Relaxed structures from a DFT study of SiMeCl3 adsorbed on bare C54-TiSi2(001)

They can include metastable forms and reference structures, such as a clean host or a free molecule. Learned potentials proposed many of the starting structures, and made any amorphous part.

A slab (CCl3H3Si65Ti32), relaxed in optB88-vdW with the first 48 atoms held:
104
Lattice="12.6778 0 0 -1.7814 12.6219 0 0 0 27.2808" pbc="T T F"
Si 5.014 0.257 5.052
Ti 2.265 0.789 5.052
Si 12.195 1.321 5.052
Si 9.545 1.835 5.052
Ti 6.797 2.366 5.052
Si 4.05 2.899 5.052
Si 1.398 3.412 5.052
Ti 11.329 3.945 5.052
Si 8.581 4.476 5.052
Si 5.93 4.99 5.052
Ti 3.183 5.522 5.052
Si 0.434 6.054 5.052
Si 10.462 6.568 5.052
Ti 7.714 7.1 5.052
Si 4.966 7.632 5.052
Si 2.316 8.146 5.052
Ti -0.433 8.677 5.052
Si 9.498 9.21 5.052
Si 6.847 9.723 5.052
Ti 4.099 10.256 5.052
Si 1.351 10.787 5.052
Si -1.299 11.3 5.052
Ti 8.631 11.833 5.052
Si 5.883 12.365 5.052
Ti 0 0 7.201
Si 9.93 0.532 7.201
Si 7.279 1.046 7.201
Ti 4.532 1.578 7.201
Si 1.783 2.11 7.201
Si 11.811 2.623 7.201
Ti 9.063 3.156 7.201
Si 6.315 3.688 7.201
Si 3.665 4.201 7.201
Ti 0.916 4.733 7.201
Si 10.847 5.265 7.201
Si 8.196 5.779 7.201
Ti 5.448 6.311 7.201
Si 2.701 6.843 7.201
Si 0.049 7.357 7.201
Ti 9.98 7.889 7.201
Si 7.231 8.421 7.201
Si 4.581 8.934 7.201
Ti 1.834 9.466 7.201
Si -0.914 9.999 7.201
Si 9.113 10.512 7.201
Ti 6.364 11.045 7.201
Si 3.617 11.576 7.201
Si 0.966 12.089 7.201
Ti 6.341 0.003 9.337
Ti 2.724 3.152 9.338
Si 9.96 4.249 9.332
Ti -0.887 6.311 9.332
Ti 8.167 9.468 9.33
Si 10.004 11.524 9.331
Si 3.581 0.592 9.386
Si 0.911 1.075 9.37
Ti 10.871 1.572 9.436
Si 8.151 2.084 9.37
Si 5.482 2.563 9.387
Si -0.025 3.741 9.41
Ti 7.249 4.739 9.431
Si 4.533 5.233 9.358
Si 1.866 5.718 9.381
Si 9.028 6.905 9.368
Si 6.354 7.389 9.357
Si 0.927 8.388 9.356
Si 10.929 8.876 9.371
Si 5.414 10.06 9.38
Si 2.749 10.545 9.358
Ti 0.034 11.04 9.432
Si 7.307 12.039 9.405
Ti 3.641 7.889 9.451
Si 10.336 3.155 11.442
Si 9.628 12.605 11.444
Ti 8.736 0.782 11.526
Ti 0.326 2.384 11.532
Si 7.791 3.236 11.51
Ti 5.074 3.893 11.483
Ti 9.418 5.582 11.459
Si 4.187 6.341 11.518
Si 6.719 6.276 11.517
Ti 1.46 7.047 11.473
Ti 5.816 8.73 11.472
Si 3.092 9.436 11.518
Si 0.562 9.503 11.514
Ti 10.532 10.193 11.473
Ti 2.21 11.885 11.482
Si -0.505 12.55 11.504
Si 5.926 1.175 11.602
Si 3.136 1.981 11.61
Si 2.258 4.323 11.598
Si -0.495 5.163 11.615
Si 11.345 7.508 11.581
Si 8.604 8.275 11.58
Si 7.758 10.628 11.602
Si 5.036 11.454 11.6
H 10.26 4.364 14.112
Cl 9.314 0.831 14.258
Cl -0.104 2.029 14.271
Si 10.667 2.178 15.131
C 10.064 3.921 15.097
H 8.989 3.956 15.306
H 10.605 4.498 15.858
Cl 10.893 1.489 17.048

The free adsorbate (CCl3H3Si), relaxed in optB88-vdW:
8
CCl3H3Si
Si 0.503 0.477 0.386
C -0.669 -0.634 -0.511
H -0.459 -1.68 -0.264
H -0.563 -0.497 -1.593
H -1.701 -0.402 -0.224
Cl 0.321 0.235 2.416
Cl 0.123 2.445 -0.067
Cl 2.444 0.058 -0.144

A slab (CCl3H3Si65Ti32), relaxed in rev-vdW-DF2 with the first 48 atoms held:
104
Lattice="12.6175 0 0 -1.7729 12.5619 0 0 0 27.1512" pbc="T T F"
Si 4.99 0.255 5.028
Ti 2.255 0.785 5.028
Si 12.138 1.314 5.028
Si 9.5 1.826 5.028
Ti 6.765 2.355 5.028
Si 4.03 2.885 5.028
Si 1.392 3.396 5.028
Ti 11.275 3.926 5.028
Si 8.541 4.455 5.028
Si 5.902 4.967 5.028
Ti 3.168 5.496 5.028
Si 0.432 6.026 5.028
Si 10.412 6.536 5.028
Ti 7.678 7.066 5.028
Si 4.942 7.595 5.028
Si 2.305 8.107 5.028
Ti -0.43 8.636 5.028
Si 9.453 9.166 5.028
Si 6.814 9.677 5.028
Ti 4.08 10.207 5.028
Si 1.344 10.736 5.028
Si -1.293 11.247 5.028
Ti 8.59 11.777 5.028
Si 5.855 12.306 5.028
Ti 0 0 7.167
Si 9.883 0.53 7.167
Si 7.244 1.041 7.167
Ti 4.51 1.571 7.167
Si 1.775 2.1 7.167
Si 11.755 2.611 7.167
Ti 9.02 3.141 7.167
Si 6.285 3.67 7.167
Si 3.647 4.181 7.167
Ti 0.912 4.71 7.167
Si 10.795 5.24 7.167
Si 8.157 5.751 7.167
Ti 5.422 6.281 7.167
Si 2.688 6.811 7.167
Si 0.049 7.322 7.167
Ti 9.932 7.852 7.167
Si 7.197 8.381 7.167
Si 4.559 8.892 7.167
Ti 1.825 9.421 7.167
Si -0.91 9.951 7.167
Si 9.069 10.462 7.167
Ti 6.334 10.992 7.167
Si 3.6 11.521 7.167
Si 0.961 12.032 7.167
Si 3.569 0.566 9.334
Si 0.926 1.047 9.329
Si 8.104 2.067 9.335
Si 5.464 2.566 9.33
Ti 2.731 3.13 9.299
Si -0.012 3.65 9.339
Si 9.931 4.226 9.342
Si 4.521 5.218 9.306
Si 1.854 5.693 9.333
Si 6.33 7.352 9.301
Si 0.91 8.37 9.315
Si 10.86 8.886 9.305
Ti 8.122 9.43 9.276
Si 5.389 9.988 9.335
Si 2.74 10.487 9.31
Ti 0.041 10.98 9.347
Si 9.933 11.501 9.28
Ti 4.529 12.555 9.302
Ti 10.805 1.595 9.449
Ti 7.228 4.711 9.386
Ti -0.87 6.272 9.357
Si 8.99 6.86 9.363
Ti 3.611 7.849 9.388
Si 7.262 12.007 9.355
Si 11.344 0.043 11.373
Si 7.775 3.236 11.443
Ti 5.035 3.898 11.435
Si -0.338 4.856 11.45
Si 6.688 6.204 11.412
Si 4.119 6.349 11.446
Ti 1.416 7.03 11.417
Si 11.207 7.697 11.417
Ti 5.829 8.665 11.446
Ti 10.414 10.192 11.437
Ti 2.222 11.811 11.446
Si -0.474 12.366 11.427
Ti 8.584 0.723 11.534
Si 5.835 1.266 11.483
Si 3.208 1.913 11.5
Ti 0.497 2.323 11.54
Si 2.296 4.373 11.513
Si 8.542 8.259 11.5
Si 3.114 9.354 11.457
Si 0.542 9.531 11.458
Si 7.686 10.649 11.489
Si 4.996 11.295 11.496
Si 10.34 3.094 11.634
Ti 9.433 5.581 11.589
Si 10.523 2.52 13.928
Cl 9.325 5.719 13.883
Cl 9.262 0.714 14.045
Cl 0.019 1.908 14.068
C 10.274 3.187 15.659
H 9.222 3.467 15.807
H 10.901 4.074 15.815
H 10.554 2.404 16.379

A slab (CCl3H3Si65Ti32), relaxed in vdW-DF2 with the first 48 atoms held:
104
Lattice="12.8861 0 0 -1.8106 12.8293 0 0 0 27.729" pbc="T T F"
Si 5.096 0.261 5.135
Ti 2.303 0.802 5.135
Si 12.396 1.342 5.135
Si 9.702 1.865 5.135
Ti 6.909 2.405 5.135
Si 4.116 2.946 5.135
Si 1.421 3.468 5.135
Ti 11.515 4.009 5.135
Si 8.722 4.55 5.135
Si 6.028 5.072 5.135
Ti 3.235 5.613 5.135
Si 0.442 6.154 5.135
Si 10.634 6.676 5.135
Ti 7.841 7.217 5.135
Si 5.048 7.757 5.135
Si 2.354 8.28 5.135
Ti -0.44 8.82 5.135
Si 9.654 9.361 5.135
Si 6.959 9.883 5.135
Ti 4.166 10.424 5.135
Si 1.373 10.964 5.135
Si -1.321 11.486 5.135
Ti 8.773 12.027 5.135
Si 5.979 12.568 5.135
Ti 0 0 7.319
Si 10.093 0.541 7.319
Si 7.399 1.063 7.319
Ti 4.606 1.604 7.319
Si 1.813 2.144 7.319
Si 12.005 2.666 7.319
Ti 9.212 3.207 7.319
Si 6.419 3.749 7.319
Si 3.725 4.27 7.319
Ti 0.931 4.811 7.319
Si 11.025 5.352 7.319
Si 8.331 5.873 7.319
Ti 5.538 6.415 7.319
Si 2.745 6.956 7.319
Si 0.05 7.478 7.319
Ti 10.144 8.019 7.319
Si 7.35 8.559 7.319
Si 4.656 9.081 7.319
Ti 1.864 9.622 7.319
Si -0.929 10.163 7.319
Si 9.262 10.685 7.319
Ti 6.469 11.226 7.319
Si 3.677 11.766 7.319
Si 0.982 12.288 7.319
Si 11.04 9.1 9.446
Ti 8.291 9.649 9.448
Si 10.114 11.793 9.443
Si 3.588 0.54 9.479
Si 5.615 2.651 9.475
Si 0.016 3.685 9.534
Si 10.136 4.324 9.518
Si 4.591 5.424 9.503
Si 1.855 5.807 9.479
Si 6.496 7.459 9.474
Ti 3.687 8.029 9.52
Si 5.606 10.147 9.462
Si 2.737 10.732 9.46
Si 1.008 1.063 9.588
Ti 11.005 1.643 9.635
Si 8.216 2.108 9.59
Ti 2.799 3.18 9.578
Ti 7.381 4.806 9.555
Ti -0.888 6.414 9.56
Si 9.195 7.035 9.563
Si 0.976 8.599 9.555
Ti 0.026 11.205 9.554
Si 7.393 12.244 9.598
Ti 4.633 12.818 9.571
Si 4.182 10.422 11.413
Si 4.771 1.504 11.461
Si 11.616 0.022 11.577
Ti 5.092 4.083 11.603
Si -0.495 4.851 11.613
Si 6.761 6.264 11.633
Ti 1.298 7.114 11.579
Si 11.544 8.031 11.564
Ti 6.153 8.801 11.615
Ti 10.682 10.449 11.562
Ti 2.104 11.933 11.645
Si 7.802 3.276 11.733
Si 2.385 4.775 11.709
Ti 9.61 5.715 11.746
Si 4.196 6.642 11.651
Si -0.57 12.651 11.732
Ti 8.841 0.763 11.766
Ti 0.495 2.384 11.795
Si 8.826 8.625 11.783
Si 0.675 9.66 11.774
Si 7.882 10.923 11.782
Si 10.314 3.203 11.959
Si 4.572 12.702 12.356
Si 2.999 2.714 12.613
Cl 9.673 6.03 14.085
Si 10.63 2.672 14.299
Cl 9.505 0.76 14.404
Cl -0.109 2.114 14.424
C 10.314 3.376 16.024
H 9.264 3.657 16.122
H 10.929 4.261 16.184
H 10.56 2.616 16.769

A slab (CCl3H3Si65Ti32), relaxed in optB88-vdW with the first 48 atoms held:
104
Lattice="12.6778 0 0 -1.7814 12.6219 0 0 0 27.2808" pbc="T T F"
Si 5.014 0.257 5.052
Ti 2.265 0.789 5.052
Si 12.195 1.321 5.052
Si 9.545 1.835 5.052
Ti 6.797 2.366 5.052
Si 4.05 2.899 5.052
Si 1.398 3.412 5.052
Ti 11.329 3.945 5.052
Si 8.581 4.476 5.052
Si 5.93 4.99 5.052
Ti 3.183 5.522 5.052
Si 0.434 6.054 5.052
Si 10.462 6.568 5.052
Ti 7.714 7.1 5.052
Si 4.966 7.632 5.052
Si 2.316 8.146 5.052
Ti -0.433 8.677 5.052
Si 9.498 9.21 5.052
Si 6.847 9.723 5.052
Ti 4.099 10.256 5.052
Si 1.351 10.787 5.052
Si -1.299 11.3 5.052
Ti 8.631 11.833 5.052
Si 5.883 12.365 5.052
Ti 0 0 7.201
Si 9.93 0.532 7.201
Si 7.279 1.046 7.201
Ti 4.532 1.578 7.201
Si 1.783 2.11 7.201
Si 11.811 2.623 7.201
Ti 9.063 3.156 7.201
Si 6.315 3.688 7.201
Si 3.665 4.201 7.201
Ti 0.916 4.733 7.201
Si 10.847 5.265 7.201
Si 8.196 5.779 7.201
Ti 5.448 6.311 7.201
Si 2.701 6.843 7.201
Si 0.049 7.357 7.201
Ti 9.98 7.889 7.201
Si 7.231 8.421 7.201
Si 4.581 8.934 7.201
Ti 1.834 9.466 7.201
Si -0.914 9.999 7.201
Si 9.113 10.512 7.201
Ti 6.364 11.045 7.201
Si 3.617 11.576 7.201
Si 0.966 12.089 7.201
Ti 2.745 3.144 9.33
Si 4.55 5.239 9.345
Si 6.354 7.39 9.341
Si 10.911 8.926 9.342
Ti 8.157 9.48 9.309
Si 2.746 10.543 9.348
Si 9.979 11.56 9.317
Ti 4.549 12.618 9.329
Si 3.583 0.582 9.377
Si 0.93 1.057 9.366
Si 8.146 2.073 9.377
Si 5.495 2.565 9.375
Si -0.013 3.665 9.38
Si 9.976 4.249 9.381
Ti 7.263 4.737 9.438
Si 1.866 5.708 9.37
Ti -0.872 6.299 9.403
Si 9.029 6.904 9.409
Ti 3.628 7.888 9.443
Si 0.92 8.406 9.354
Si 5.413 10.051 9.38
Ti 0.042 11.029 9.401
Si 7.295 12.063 9.399
Ti 10.855 1.604 9.498
Si 11.396 0.028 11.418
Ti 1.44 7.048 11.442
Si 7.825 3.232 11.488
Ti 5.082 3.911 11.466
Si -0.32 4.866 11.494
Si 4.146 6.347 11.497
Si 6.704 6.26 11.463
Si 11.241 7.741 11.459
Ti 5.849 8.721 11.478
Si 3.129 9.442 11.51
Si 0.56 9.529 11.512
Ti 10.47 10.239 11.467
Si 7.727 10.692 11.543
Ti 2.203 11.875 11.476
Si -0.502 12.446 11.466
Ti 8.628 0.723 11.577
Si 5.863 1.223 11.555
Si 3.221 1.981 11.577
Ti 0.495 2.332 11.58
Si 2.324 4.359 11.581
Ti 9.468 5.612 11.626
Si 8.57 8.332 11.56
Si 4.987 11.403 11.57
Si 10.386 3.135 11.699
Cl 9.354 5.764 13.928
Si 10.565 2.549 13.99
Cl 9.312 0.736 14.103
Cl 0.001 1.93 14.125
C 10.315 3.223 15.718
H 9.267 3.504 15.863
H 10.941 4.108 15.871
H 10.593 2.447 16.443
